Relaxed structures from a DFT study of these cases:
- tricarbonyl(trimethylenemethane)ruthenium adsorbed on a full inhibitor layer of (dimethylamino)trimethylsilane (bound by SiMe3(NMe2) + H* → SiC3H9* + C2H7N; 2.8 per nm²), less one molecule per cell, on amorphous SiO2 with 4.1 OH per nm²
- the reaction O-H* + Ru(tmm)(CO)3 → O-Ru(CO)3(tmm·H)* (Ru(tmm)(CO)3 = tricarbonyl(trimethylenemethane)ruthenium) at a full inhibitor layer of (dimethylamino)trimethylsilane (bound by SiMe3(NMe2) + H* → SiC3H9* + C2H7N; 2.8 per nm²), less one molecule per cell, on amorphous SiO2 with 4.1 OH per nm²
- the reaction Ru(tmm)(CO)3 → Ru(tmm)(CO)2* + CO (Ru(tmm)(CO)3 = tricarbonyl(trimethylenemethane)ruthenium) at a full inhibitor layer of (dimethylamino)trimethylsilane (bound by SiMe3(NMe2) + H* → SiC3H9* + C2H7N; 2.8 per nm²), less one molecule per cell, on amorphous SiO2 with 4.1 OH per nm²
- the reaction Ru(tmm)(CO)3 → Ru(tmm)(CO)2* + CO (Ru(tmm)(CO)3 = tricarbonyl(trimethylenemethane)ruthenium) at a full inhibitor layer of (dimethylamino)trimethylsilane (bound by SiMe3(NMe2) + H* → SiC3H9* + C2H7N; 2.8 per nm²) on amorphous SiO2 with 4.1 OH per nm²
- the reaction O-H* + Ru(tmm)(CO)3 → O-Ru(CO)3(tmm·H)* (Ru(tmm)(CO)3 = tricarbonyl(trimethylenemethane)ruthenium) at a full inhibitor layer of (dimethylamino)trimethylsilane (bound by SiMe3(NMe2) + H* → SiC3H9* + C2H7N; 2.8 per nm²) on amorphous SiO2 with 4.1 OH per nm²
- tricarbonyl(trimethylenemethane)ruthenium adsorbed on a full inhibitor layer of (dimethylamino)trimethylsilane (bound by SiMe3(NMe2) + H* → SiC3H9* + C2H7N; 2.8 per nm²) on amorphous SiO2 with 4.1 OH per nm²

They can include metastable forms and reference structures, such as a clean host or a free molecule. Learned potentials proposed many of the starting structures, and made any amorphous part.

A slab (C16H42O63RuSi32), relaxed in r2SCAN+rVV10 with the first 34 atoms held:
154
Lattice="12.0481 0 0 -0.1842 12.0409 0 0 0 30" pbc="T T F"
H 6.495 8.504 6
H 1.397 2.37 6.221
H 5.891 4.253 6.189
H 11.44 11.547 6.235
O 0.269 11.591 6.618
O 0.771 2.226 6.933
O 8.161 3.645 7.092
H 10.633 4.226 7.212
Si 6.606 3.958 7.436
Si 6.571 8.685 7.449
Si 0.771 0.764 7.654
O 7.192 10.182 7.744
H 2.94 4.14 7.884
Si 9.444 3.98 8.027
O 5.941 2.668 8.148
O 7.549 7.546 8.092
O 5.076 8.57 8.086
O 2.237 0.405 8.21
O 6.488 5.182 8.481
O 9.145 0.083 8.704
O 11.695 0.874 8.784
O 9.067 5.368 8.81
O 3.884 10.753 8.875
O 9.703 2.679 8.951
Si 7.654 6.183 8.968
Si 7.948 10.878 9.001
Si 3.326 0.06 9.346
Si 10.2 1.178 9.301
Si 4.285 9.267 9.312
O 8.806 9.659 9.647
O 2.968 8.441 9.835
O 6.863 11.426 10.101
O 5.329 9.28 10.562
O 2.308 11.819 10.685
Si 3.006 4.305 9.333
O 2.993 5.898 9.49
O 4.467 1.166 9.662
Si 5.355 2.519 9.657
O 4.376 3.75 9.987
O 1.796 3.598 10.151
O 7.332 6.457 10.524
Si 2.84 7.032 10.601
O 6.543 2.631 10.762
O 10.366 1.113 10.904
Si 9.21 9.489 11.208
O 1.41 6.785 11.345
O 10.695 10.044 11.439
O 11.763 3.299 11.613
O 4.131 7.048 11.6
O 9.06 3.186 11.717
Si 1.334 3.335 11.684
O 9.042 7.977 11.727
Si 7.119 11.494 11.708
Si 10.47 2.382 11.924
Si 5.001 8.398 11.927
Si 7.621 2.47 11.956
Si 7.715 7.072 11.964
Si 2.01 0.307 12.127
O 7.93 0.887 12.075
O 8.187 10.368 12.086
O 1.996 1.938 12.216
O 0.322 11.855 12.382
O 6.435 7.932 12.519
O 1.806 4.579 12.649
O 5.879 11.286 12.729
Si 1.249 6.111 12.828
Si 11.386 10.646 12.768
O 4.036 9.266 12.898
O 8.101 5.931 13.023
O 2.779 11.651 13.237
O 0.216 9.398 13.317
O 10.708 1.823 13.412
O 7.102 2.904 13.431
O 11.873 5.989 13.594
O 1.983 7.264 13.736
O 10.261 11.266 13.775
Si 3.389 10.321 13.942
Si 1.149 8.552 14.328
Si 10.195 0.7 14.449
Si 5.935 11.383 14.369
O 9.472 4.182 14.481
Si 8.736 5.642 14.482
H 4.222 3.17 14.556
O 6.135 0.896 14.785
Si 7.309 2.009 14.784
H 4.94 4.77 14.795
O 8.691 1.163 14.871
H 1.389 1.899 14.872
O 9.822 6.788 14.888
O 2.269 9.585 14.863
O 7.155 10.554 14.988
O 4.542 10.802 14.951
H 10.208 4.081 15.096
Si 11.414 6.501 15.108
C 4.428 3.945 15.298
O 0.136 7.927 15.424
H 3.463 4.318 15.649
O 7.558 5.642 15.593
H 0.845 3.36 15.701
O 11.053 0.676 15.792
C 1.249 2.354 15.857
H 7.382 4.732 15.882
H 9.668 9.014 15.952
O 6.997 2.949 16.076
H 6.7 7.69 16.224
H 2.238 2.443 16.303
O 11.706 5.491 16.311
O 3.127 7.054 16.485
Si 7.481 10.038 16.536
H 9.869 10.664 16.554
Si 5.463 3.304 16.705
C 9.301 9.741 16.677
H 4.576 0.986 16.827
H 5.4 8.766 16.756
H 1.363 11.311 16.846
Si 0.102 1.276 16.852
C 6.459 8.526 16.882
C 2.198 6.644 16.997
H 9.446 6.996 17.167
H 7.628 0.294 17.506
C 4.743 1.805 17.528
H 5.999 5.587 17.566
C 0.821 11.877 17.608
H 10.794 3.144 17.742
H 9.498 9.365 17.684
H 9.404 5.327 17.757
H 11.328 8.408 17.82
C 7.005 11.365 17.754
H 5.922 11.482 17.803
H 6.604 8.191 17.913
H 3.791 2.059 17.991
C 5.725 4.623 17.997
C 9.52 6.37 18.048
C 11.111 2.169 18.125
Ru 0.784 5.923 18.087
H 0.122 11.194 18.099
H 5.406 1.454 18.321
H 10.212 1.573 18.305
H 1.732 0.171 18.353
C 1.522 4.174 18.353
H 4.8 4.757 18.566
C 11.589 7.731 18.622
H 6.501 4.329 18.709
H 8.68 6.621 18.706
O 2.003 3.249 18.824
C 10.764 6.597 18.841
H 7.351 11.089 18.755
H 11.61 2.32 19.083
H 0.069 8.186 19.452
C 1.799 6.43 19.553
H 10.643 4.637 19.687
C 11.208 5.561 19.682
O 2.439 6.765 20.441
H 11.754 5.772 20.593

A slab (C16H42O63RuSi32), relaxed in r2SCAN+rVV10 with the first 34 atoms held:
154
Lattice="12.0481 0 0 -0.1842 12.0409 0 0 0 30" pbc="T T F"
H 6.495 8.504 6
H 1.397 2.37 6.221
H 5.891 4.253 6.189
H 11.44 11.547 6.235
O 0.269 11.591 6.618
O 0.771 2.226 6.933
O 8.161 3.645 7.092
H 10.633 4.226 7.212
Si 6.606 3.958 7.436
Si 6.571 8.685 7.449
Si 0.771 0.764 7.654
O 7.192 10.182 7.744
H 2.94 4.14 7.884
Si 9.444 3.98 8.027
O 5.941 2.668 8.148
O 7.549 7.546 8.092
O 5.076 8.57 8.086
O 2.237 0.405 8.21
O 6.488 5.182 8.481
O 9.145 0.083 8.704
O 11.695 0.874 8.784
O 9.067 5.368 8.81
O 3.884 10.753 8.875
O 9.703 2.679 8.951
Si 7.654 6.183 8.968
Si 7.948 10.878 9.001
Si 3.326 0.06 9.346
Si 10.2 1.178 9.301
Si 4.285 9.267 9.312
O 8.806 9.659 9.647
O 2.968 8.441 9.835
O 6.863 11.426 10.101
O 5.329 9.28 10.562
O 2.308 11.819 10.685
Si 3.005 4.304 9.332
O 2.993 5.897 9.487
O 4.467 1.166 9.662
Si 5.355 2.519 9.657
O 4.375 3.749 9.987
O 1.795 3.595 10.15
O 7.332 6.457 10.524
Si 2.841 7.031 10.599
O 6.545 2.634 10.759
O 10.365 1.114 10.905
Si 9.208 9.491 11.21
O 1.411 6.782 11.34
O 10.692 10.048 11.445
O 11.763 3.296 11.615
O 4.132 7.046 11.597
O 9.06 3.185 11.722
Si 1.335 3.331 11.684
O 9.041 7.979 11.728
Si 7.116 11.496 11.709
Si 10.47 2.38 11.927
Si 5.002 8.395 11.926
Si 7.619 2.472 11.956
Si 7.717 7.071 11.964
Si 2.01 0.305 12.128
O 7.929 0.889 12.071
O 8.184 10.369 12.087
O 1.996 1.935 12.216
O 0.323 11.852 12.384
O 6.436 7.929 12.519
O 1.81 4.576 12.647
O 5.876 11.292 12.731
Si 1.25 6.107 12.823
Si 11.385 10.646 12.774
O 4.038 9.263 12.898
O 8.108 5.928 13.019
O 2.778 11.647 13.237
O 0.21 9.394 13.322
O 10.71 1.821 13.416
O 7.09 2.905 13.427
O 11.872 5.984 13.584
O 1.983 7.26 13.731
O 10.269 11.269 13.788
Si 3.388 10.316 13.942
Si 1.148 8.544 14.326
Si 5.929 11.388 14.371
Si 10.186 0.705 14.454
O 9.461 4.17 14.484
Si 8.734 5.635 14.48
H 4.205 3.163 14.637
O 6.121 0.901 14.79
Si 7.298 2.011 14.781
O 8.675 1.158 14.852
H 1.459 1.759 14.914
H 4.886 4.777 14.891
O 9.827 6.772 14.892
O 2.268 9.578 14.859
O 7.151 10.561 14.988
O 4.539 10.799 14.952
H 10.202 4.068 15.093
Si 11.42 6.485 15.104
C 4.406 3.93 15.389
O 0.139 7.913 15.423
O 7.548 5.644 15.582
O 11.01 0.703 15.818
H 0.942 3.223 15.751
H 3.439 4.27 15.768
C 1.321 2.207 15.903
H 7.367 4.734 15.871
H 9.656 8.965 15.906
O 7.005 2.95 16.077
H 6.645 7.701 16.178
O 11.722 5.467 16.297
H 2.307 2.266 16.362
O 3.125 7.076 16.488
Si 7.491 10.021 16.523
H 9.885 10.612 16.508
C 9.307 9.695 16.636
H 1.249 11.088 16.721
Si 5.491 3.29 16.758
H 5.391 8.789 16.788
H 4.636 0.961 16.902
Si 0.133 1.151 16.872
C 6.448 8.523 16.867
C 2.198 6.653 16.994
H 9.432 6.945 17.175
H 7.683 0.268 17.512
C 0.779 11.661 17.525
C 4.819 1.778 17.6
H 6.063 5.567 17.608
H 9.51 9.316 17.64
H 9.436 5.258 17.714
H 11.297 8.362 17.833
C 7.064 11.34 17.769
H 10.902 3.006 17.879
H 6.624 8.155 17.882
H 5.984 11.462 17.86
C 5.787 4.606 18.046
C 9.523 6.295 18.037
H 0.058 11.01 18.027
H 3.884 2.016 18.105
Ru 0.793 5.902 18.075
C 11.24 2.026 18.228
H 1.56 11.92 18.246
C 1.571 4.168 18.323
H 5.521 1.434 18.361
H 10.352 1.43 18.457
H 4.873 4.75 18.631
C 11.568 7.682 18.629
H 6.573 4.304 18.743
H 8.676 6.502 18.701
O 2.079 3.255 18.787
C 10.761 6.533 18.835
H 7.446 11.052 18.753
H 11.802 2.161 19.153
H 0.04 8.138 19.463
C 1.791 6.414 19.551
H 10.672 4.561 19.66
C 11.221 5.495 19.665
O 2.425 6.755 20.441
H 11.764 5.704 20.578

A slab (C9H36O60Si32), relaxed in r2SCAN+rVV10 with the first 34 atoms held:
137
Lattice="12.0481 0 0 -0.1842 12.0409 0 0 0 27.5" pbc="T T F"
H 6.495 8.504 6
H 1.397 2.37 6.221
H 5.891 4.253 6.189
H 11.44 11.547 6.235
O 0.269 11.591 6.618
O 0.771 2.226 6.933
O 8.161 3.645 7.092
H 10.633 4.226 7.212
Si 6.606 3.958 7.436
Si 6.571 8.685 7.449
Si 0.771 0.764 7.654
O 7.192 10.182 7.743
H 2.94 4.14 7.884
Si 9.444 3.98 8.027
O 5.941 2.668 8.148
O 7.549 7.546 8.092
O 5.076 8.57 8.086
O 2.237 0.405 8.21
O 6.488 5.182 8.481
O 9.145 0.083 8.704
O 11.695 0.874 8.784
O 9.067 5.368 8.81
O 3.884 10.753 8.875
O 9.703 2.679 8.951
Si 7.654 6.183 8.968
Si 7.948 10.878 9
Si 3.326 0.06 9.347
Si 10.2 1.178 9.301
Si 4.285 9.267 9.312
O 8.806 9.659 9.647
O 2.968 8.441 9.835
O 6.863 11.426 10.101
O 5.329 9.28 10.562
O 2.308 11.819 10.685
Si 3.014 4.303 9.327
O 3.042 5.899 9.452
O 4.471 1.16 9.661
Si 5.356 2.515 9.656
O 4.374 3.74 9.992
O 1.796 3.617 10.149
O 7.288 6.453 10.515
Si 2.861 7.019 10.569
O 6.543 2.637 10.757
O 10.337 1.099 10.907
Si 9.212 9.478 11.211
O 1.415 6.773 11.261
O 10.693 10.012 11.501
O 11.739 3.275 11.556
O 4.139 7.038 11.584
O 9.042 3.186 11.746
Si 1.306 3.326 11.669
O 9.007 7.961 11.702
Si 7.115 11.475 11.719
Si 10.452 2.373 11.917
Si 7.67 7.078 11.942
Si 4.971 8.407 11.92
Si 7.601 2.463 11.965
Si 1.994 0.294 12.13
O 7.9 0.88 12.071
O 8.203 10.367 12.091
O 1.972 1.929 12.199
O 0.309 11.833 12.372
O 6.411 7.965 12.529
O 1.718 4.582 12.643
Si 1.186 6.129 12.739
Si 11.379 10.64 12.827
O 5.917 11.216 12.783
O 3.991 9.259 12.877
O 7.982 5.952 13.046
O 11.728 6.133 13.335
O 2.74 11.624 13.256
O 10.691 1.877 13.425
O 7.069 2.876 13.439
O 0.184 9.397 13.418
O 1.946 7.223 13.686
O 10.296 11.316 13.844
Si 3.352 10.288 13.956
Si 1.134 8.482 14.364
Si 5.928 11.324 14.428
Si 10.209 0.761 14.493
H 4.256 3.525 14.65
Si 8.347 6.171 14.621
O 9.713 7.042 14.71
O 6.086 0.852 14.806
O 8.664 1.153 14.828
Si 7.259 1.953 14.776
H 5.203 5.013 14.769
H 6.646 7.584 14.81
H 1.835 1.841 14.89
Si 11.241 6.542 14.86
O 2.271 9.504 14.883
O 4.519 10.741 14.956
O 7.121 10.531 15.148
H 0.774 3.227 15.201
C 4.613 4.293 15.341
O 7.115 6.936 15.346
O 8.713 4.805 15.395
O 0.134 7.761 15.415
C 1.35 2.428 15.674
H 8.036 4.171 15.713
H 3.735 4.819 15.726
O 11.024 0.855 15.856
H 10.555 4.79 15.935
O 11.38 5.299 15.879
O 7.027 2.922 16.055
H 2.14 2.901 16.259
H 9.272 8.598 16.367
H 9.961 10.22 16.353
H 1.336 11.293 16.501
Si 5.608 3.563 16.732
Si 0.27 1.372 16.755
C 9.226 9.576 16.841
Si 7.53 10.314 16.767
H 4.402 1.399 16.922
H 6.175 8.253 17.115
C 0.993 11.901 17.341
H 8.547 0.557 17.351
H 6.792 0.453 17.546
H 6.704 5.665 17.454
H 5.245 9.711 17.491
C 4.671 2.212 17.6
C 6.231 9.244 17.563
C 7.545 11.949 17.665
H 2.06 0.135 17.926
H 11.08 3.217 17.854
C 6.187 4.84 17.946
H 9.526 9.462 17.886
H 3.747 2.624 18.015
H 0.359 11.271 17.97
C 11.628 2.333 18.189
H 5.242 1.796 18.433
H 5.335 5.261 18.484
H 6.461 9.116 18.624
H 6.861 4.398 18.683
H 7.669 11.748 18.734
H 10.946 1.715 18.778
H 0.376 2.677 18.854

A slab (C16H42O63RuSi32), relaxed in r2SCAN+rVV10 with the first 34 atoms held:
154
Lattice="12.0481 0 0 -0.1842 12.0409 0 0 0 30" pbc="T T F"
H 6.495 8.504 6
H 1.397 2.37 6.221
H 5.891 4.253 6.189
H 11.44 11.547 6.235
O 0.269 11.591 6.618
O 0.771 2.226 6.933
O 8.161 3.645 7.092
H 10.633 4.226 7.212
Si 6.606 3.958 7.436
Si 6.571 8.685 7.449
Si 0.771 0.764 7.654
O 7.192 10.182 7.744
H 2.94 4.14 7.884
Si 9.444 3.98 8.027
O 5.941 2.668 8.148
O 7.549 7.546 8.092
O 5.076 8.57 8.086
O 2.237 0.405 8.21
O 6.488 5.182 8.481
O 9.145 0.083 8.704
O 11.695 0.874 8.784
O 9.067 5.368 8.81
O 3.884 10.753 8.875
O 9.703 2.679 8.951
Si 7.654 6.183 8.968
Si 7.948 10.878 9.001
Si 3.326 0.06 9.346
Si 10.2 1.178 9.301
Si 4.285 9.267 9.312
O 8.806 9.659 9.647
O 2.968 8.441 9.835
O 6.863 11.426 10.101
O 5.329 9.28 10.562
O 2.308 11.819 10.685
Si 3.011 4.305 9.329
O 3.006 5.899 9.472
O 4.467 1.167 9.662
Si 5.355 2.52 9.656
O 4.379 3.752 9.985
O 1.805 3.6 10.152
O 7.287 6.454 10.513
Si 2.838 7.026 10.587
O 6.544 2.644 10.756
O 10.34 1.1 10.907
Si 9.219 9.483 11.21
O 1.396 6.779 11.298
O 11.744 3.278 11.543
O 10.701 10.013 11.499
O 4.127 7.041 11.59
O 9.049 3.192 11.738
Si 1.31 3.321 11.671
O 9.01 7.963 11.7
Si 7.122 11.482 11.719
Si 10.458 2.378 11.911
Si 7.67 7.084 11.936
Si 4.972 8.405 11.916
Si 7.607 2.471 11.959
Si 2.01 0.298 12.135
O 7.906 0.888 12.063
O 8.212 10.374 12.089
O 1.981 1.933 12.217
O 0.321 11.845 12.369
O 6.412 7.967 12.525
O 1.711 4.576 12.651
Si 1.175 6.117 12.777
Si 11.393 10.651 12.818
O 5.931 11.225 12.788
O 4.005 9.264 12.873
O 7.975 5.955 13.041
O 2.764 11.627 13.253
O 10.709 1.891 13.419
O 7.08 2.892 13.432
O 11.732 6.077 13.438
O 0.216 9.413 13.398
O 1.934 7.217 13.71
O 10.308 11.332 13.831
Si 3.383 10.295 13.956
Si 1.156 8.506 14.361
Si 5.957 11.34 14.435
Si 10.225 0.777 14.489
H 4.243 3.329 14.618
Si 8.323 6.199 14.611
H 5.076 4.887 14.725
O 9.674 7.103 14.681
O 6.104 0.869 14.805
O 8.681 1.18 14.816
Si 7.272 1.976 14.775
H 6.608 7.596 14.833
Si 11.201 6.636 14.893
O 2.309 9.498 14.874
H 1.413 2.521 15.044
O 4.552 10.741 14.958
O 7.162 10.565 15.149
C 4.532 4.133 15.301
O 7.079 6.931 15.346
O 8.716 4.844 15.401
O 0.111 7.838 15.409
H 8.039 4.2 15.714
H 3.612 4.598 15.666
H 1.783 11.794 15.727
O 11.034 0.866 15.852
O 7.032 2.956 16.047
H 10.421 4.935 16.008
C 1.13 2.712 16.085
H 0.497 3.599 16.106
O 11.232 5.483 16.062
H 10.018 10.245 16.062
H 9.402 8.649 16.477
H 2.043 2.944 16.634
Si 5.558 3.5 16.718
C 1.307 11.824 16.708
Si 0.31 1.204 16.796
C 9.373 9.701 16.752
Si 7.653 10.389 16.754
H 4.473 1.27 16.941
H 0.825 10.862 16.89
C 3.127 7.174 17.027
H 6.366 8.298 17.175
H 8.682 0.629 17.334
H 6.371 5.735 17.423
H 6.923 0.542 17.516
H 2.102 11.936 17.45
C 4.715 2.102 17.605
C 6.415 9.296 17.61
H 5.416 9.739 17.566
C 7.67 12.029 17.64
H 8.574 6.498 17.713
H 9.808 9.799 17.751
C 6.008 4.834 17.92
H 3.783 2.478 18.036
H 9.166 4.077 18.115
O 3.513 7.417 18.056
Ru 11.33 5.967 18.347
C 0.093 7.659 18.305
H 5.319 1.726 18.433
O 0.532 8.719 18.422
C 11.711 1.397 18.522
H 10.817 2.019 18.531
H 5.123 5.11 18.499
C 9.221 6.748 18.547
H 6.77 4.498 18.627
C 0.869 5.011 18.671
H 6.677 9.183 18.665
H 7.785 11.829 18.71
H 11.446 0.418 18.931
C 9.794 4.416 18.934
H 9.163 7.768 18.903
O 1.841 4.459 18.962
H 0.401 1.853 19.185
C 9.605 5.727 19.46
H 10.16 3.65 19.604
C 10.652 6.129 20.373
H 10.636 7.14 20.763
H 11.062 5.383 21.044

A slab (C15H42O62RuSi32), relaxed in r2SCAN+rVV10 with the first 34 atoms held:
152
Lattice="12.0481 0 0 -0.1842 12.0409 0 0 0 30" pbc="T T F"
H 6.495 8.504 6
H 1.397 2.37 6.221
H 5.891 4.253 6.189
H 11.44 11.547 6.235
O 0.269 11.591 6.618
O 0.771 2.226 6.933
O 8.161 3.645 7.092
H 10.633 4.226 7.212
Si 6.606 3.958 7.436
Si 6.571 8.685 7.449
Si 0.771 0.764 7.654
O 7.192 10.182 7.744
H 2.94 4.14 7.884
Si 9.444 3.98 8.027
O 5.941 2.668 8.148
O 7.549 7.546 8.092
O 5.076 8.57 8.086
O 2.237 0.405 8.21
O 6.488 5.182 8.481
O 9.145 0.083 8.704
O 11.695 0.874 8.784
O 9.067 5.368 8.81
O 3.884 10.753 8.875
O 9.703 2.679 8.951
Si 7.654 6.183 8.968
Si 7.948 10.878 9.001
Si 3.326 0.06 9.346
Si 10.2 1.178 9.301
Si 4.285 9.267 9.312
O 8.806 9.659 9.647
O 2.968 8.441 9.835
O 6.863 11.426 10.101
O 5.329 9.28 10.562
O 2.308 11.819 10.685
Si 3.009 4.304 9.33
O 3.007 5.899 9.469
O 4.468 1.166 9.662
Si 5.354 2.52 9.655
O 4.376 3.75 9.986
O 1.802 3.604 10.156
O 7.291 6.455 10.514
Si 2.843 7.025 10.585
O 6.546 2.648 10.751
O 10.337 1.099 10.907
Si 9.215 9.486 11.212
O 1.402 6.778 11.299
O 10.695 10.021 11.502
O 11.743 3.268 11.553
O 4.132 7.038 11.587
O 9.048 3.19 11.749
Si 1.31 3.318 11.675
O 9.012 7.966 11.702
Si 7.118 11.484 11.719
Si 10.455 2.371 11.919
Si 7.675 7.081 11.938
Si 4.977 8.402 11.915
Si 7.602 2.473 11.96
Si 2.008 0.298 12.133
O 7.903 0.891 12.059
O 8.207 10.376 12.091
O 1.988 1.933 12.22
O 0.314 11.858 12.363
O 6.415 7.962 12.526
O 1.708 4.572 12.657
Si 1.176 6.114 12.774
Si 11.395 10.659 12.816
O 5.925 11.232 12.787
O 4.009 9.261 12.871
O 7.983 5.949 13.038
O 2.753 11.616 13.252
O 10.704 1.879 13.427
O 7.058 2.893 13.427
O 11.728 6.091 13.421
O 0.239 9.424 13.373
O 1.937 7.206 13.716
O 10.321 11.325 13.851
Si 3.383 10.289 13.955
Si 1.16 8.509 14.345
Si 5.948 11.344 14.434
Si 10.202 0.771 14.497
Si 8.332 6.174 14.612
O 9.674 7.091 14.686
O 6.082 0.871 14.81
O 8.652 1.17 14.792
Si 7.251 1.977 14.77
H 4.154 3.273 14.751
H 4.965 4.845 14.8
H 6.596 7.543 14.843
Si 11.206 6.642 14.882
O 2.322 9.479 14.873
O 4.546 10.741 14.957
O 7.154 10.565 15.144
H 1.261 2.699 15.426
C 4.469 4.086 15.41
O 8.743 4.817 15.388
O 7.083 6.888 15.354
O 0.104 7.858 15.39
H 1.644 11.841 15.596
H 8.063 4.184 15.716
H 3.565 4.534 15.833
O 10.958 0.884 15.887
O 7.029 2.953 16.047
H 10.503 4.919 16.02
O 11.29 5.498 16.054
H 9.988 10.134 16.104
C 1.012 2.676 16.492
H 9.311 8.562 16.526
C 1.213 11.729 16.591
H 0.382 3.537 16.709
H 0.741 10.748 16.662
Si 5.577 3.481 16.777
C 9.31 9.619 16.786
Si 7.615 10.363 16.755
Si 0.202 1.06 16.91
H 1.942 2.801 17.049
H 4.524 1.241 17.067
H 6.25 8.316 17.133
H 8.693 0.585 17.315
H 2.039 11.74 17.307
H 6.418 5.72 17.415
H 6.936 0.535 17.508
C 6.338 9.3 17.592
H 5.355 9.777 17.571
C 7.671 12.006 17.635
C 4.788 2.083 17.711
H 8.673 6.229 17.754
H 9.726 9.713 17.793
C 6.059 4.835 17.942
H 9.543 3.89 18.11
H 3.87 2.46 18.173
Ru 11.473 6.018 18.335
C 0.064 7.782 18.292
O 0.41 8.874 18.41
H 5.425 1.721 18.519
H 5.184 5.131 18.526
C 11.568 0.935 18.634
H 6.832 4.511 18.643
C 1.12 5.262 18.633
C 9.296 6.543 18.584
H 6.61 9.149 18.64
H 7.79 11.815 18.706
H 10.657 1.521 18.756
C 10.146 4.289 18.922
O 2.149 4.828 18.925
H 11.144 11.932 18.857
H 9.121 7.544 18.957
H 0.246 1.273 19.378
C 9.813 5.56 19.474
H 10.628 3.561 19.56
C 10.822 6.074 20.375
H 10.69 7.07 20.781
H 11.332 5.374 21.026
